Relaxed point defects in Au2BaSiSe4 (I222)

Each is one defect in a periodic cell, named by the atoms that it adds and removes. Nearby atoms may have rearranged, and its site needn't be the most stable one. Unless it was free, the lattice is the bulk crystal's, which may come from another functional.

One interstitial H atom (Au12Ba6HSe24Si6, charge +1), loosely relaxed in r2SCAN+rVV10:
49
Lattice="-9.8977 4.1255 3.9616 -9.8977 -4.1255 -3.9616 3.2992 -4.1255 11.8847" pbc="T T T"
Se -8.581 -2.813 -1.389
Si -9.893 -4.107 -0.022
Au -6.557 -2.696 0.04
Au -13.162 -2.656 0.066
Se -8.683 -5.487 1.364
Se -4.49 -2.77 1.395
Se -11.087 -2.735 1.38
H -7.264 -1.985 1.498
Se -14.572 -1.216 2.541
Se -1.31 -1.226 2.53
Se -8.086 -0.967 2.555
Se -11.876 1.257 2.583
Se -5.239 1.323 2.555
Ba -6.654 -4.174 3.862
Si -13.2 -0.017 3.935
Au -16.517 -1.492 4.008
Au -3.275 -1.462 3.976
Si -6.511 0.082 3.957
Au -9.885 1.405 4.036
Au -9.949 -1.544 4.054
Se -5.38 -1.416 5.248
Se -7.859 -6.904 5.305
Se -12.026 -1.41 5.337
Se -7.793 1.381 5.334
Se -11.286 -5.407 6.483
Se -4.671 -5.4 6.505
Se -15.231 -2.865 6.503
Se -8.624 -2.864 6.472
Se -2.033 -2.88 6.51
Si -9.955 -4.135 7.848
Ba -9.942 0.013 7.8
Ba -3.355 -0.009 7.774
Au -6.653 -5.618 7.934
Si -3.349 -4.14 7.896
Au -13.239 -2.699 7.945
Au -6.631 -2.69 7.911
Au -0.038 -2.694 7.942
Se -8.73 -5.516 9.226
Se -11.146 -2.755 9.242
Se -2.115 -5.526 9.281
Se -4.571 -2.758 9.259
Se -8.004 -1.237 10.439
Ba -6.781 -4.079 11.629
Ba -13.257 -4.103 11.681
Ba -0.03 -4.126 11.713
Si -6.647 -0.017 11.835
Au -9.952 -1.493 11.911
Au -3.366 -1.495 11.882
Se -5.434 -1.416 13.197

One interstitial H atom (Au12Ba6HSe24Si6, charge -1), loosely relaxed in r2SCAN+rVV10:
49
Lattice="-9.8977 4.1255 3.9616 -9.8977 -4.1255 -3.9616 3.2992 -4.1255 11.8847" pbc="T T T"
Se -8.62 -2.919 -1.392
Si -9.887 -4.204 0.01
Au -6.58 -2.741 -0.039
Au -13.177 -2.81 0.117
Se -4.479 -2.694 1.239
Se -8.646 -5.538 1.409
Se -11.091 -2.836 1.399
Se -7.82 -1.305 2.544
Se -11.823 1.267 2.541
Se -14.52 -1.299 2.586
Se -1.332 -1.319 2.578
Se -5.242 1.231 2.6
Ba -6.378 -4.149 3.813
H -3.517 -3.894 3.878
Au -9.836 -1.525 3.905
Si -13.147 -0.018 3.903
Au -3.319 -1.691 4.015
Si -6.565 -0.026 3.971
Au -9.859 1.411 4.034
Au -16.414 -1.545 4.151
Se -11.892 -1.417 5.227
Se -7.746 -6.835 5.297
Se -5.361 -1.389 5.379
Se -7.8 1.307 5.377
Se -11.258 -5.375 6.528
Se -15.005 -2.874 6.591
Se -8.63 -2.843 6.556
Se -1.995 -2.843 6.63
Se -4.708 -5.499 6.679
Si -3.318 -4.179 7.95
Si -9.978 -4.087 7.926
Ba -9.973 -0.022 7.915
Ba -3.356 -0.021 7.869
Au -6.628 -2.713 7.988
Au 0.028 -2.69 8.023
Au -13.021 -1.372 8.036
Au -6.703 -5.621 8.107
Se -2.024 -5.542 9.279
Se -11.277 -2.823 9.283
Se -4.551 -2.817 9.324
Se -8.793 -5.454 9.361
Se -7.86 -1.265 10.49
Ba 0.076 -4.073 11.702
Ba -13.2 -4.192 11.815
Ba -6.604 -4.151 11.809
Si -6.511 0.043 11.834
Au -9.882 -1.478 11.862
Au -3.304 -1.452 11.947
Se -5.35 -1.353 13.265

One interstitial H atom (Au12Ba6HSe24Si6, atomic moments summing to 0.6 μB), loosely relaxed in r2SCAN+rVV10:
49
Lattice="-9.8977 4.1255 3.9616 -9.8977 -4.1255 -3.9616 3.2992 -4.1255 11.8847" pbc="T T T"
Se -8.492 -2.729 -1.218
Si -9.848 -4.042 0.082
Au -13.163 -2.588 0.102
Au -6.494 -2.588 0.194
Se -8.622 -5.431 1.436
Se -4.375 -2.646 1.425
Se -11.098 -2.688 1.45
Se -14.482 -1.223 2.637
Se -11.836 1.29 2.59
Se -7.878 -1.183 2.651
Se -1.289 -1.203 2.686
Se -5.278 1.365 2.651
Ba -6.492 -4.019 3.838
Ba -13.14 -4.096 3.945
Si -13.142 0.042 3.997
Si -6.57 0.093 4.039
Au -16.461 -1.395 4.068
Au -9.851 -1.431 4.082
Au -3.289 -1.372 4.115
Au -9.871 1.513 4.055
Se -7.832 -6.741 5.232
Se -11.915 -1.323 5.393
Se -5.36 -1.279 5.438
Se -7.824 1.43 5.426
Se -4.573 -5.371 6.527
Se -15.128 -2.788 6.532
Se -2.027 -2.828 6.531
Se -11.212 -5.445 6.622
Se -8.571 -2.907 6.561
Si -3.242 -4.146 7.949
Au -0.01 -2.626 7.896
Ba -9.867 0.039 7.878
H -6.573 -7.483 8.016
Au -6.588 -5.794 8.005
Si -9.909 -4.119 7.97
Au -6.571 -2.97 7.989
Au -13.17 -2.628 8.016
Se -1.968 -5.489 9.305
Se -4.51 -2.823 9.329
Se -11.1 -2.727 9.339
Se -8.656 -5.407 9.409
Se -7.845 -1.219 10.469
Ba 0.263 -4.058 11.819
Ba -13.317 -4.061 11.872
Ba -6.573 -4.048 11.884
Au -9.83 -1.437 11.898
Si -6.577 0.093 11.858
Au -3.324 -1.445 11.976
Se -5.384 -1.262 13.286
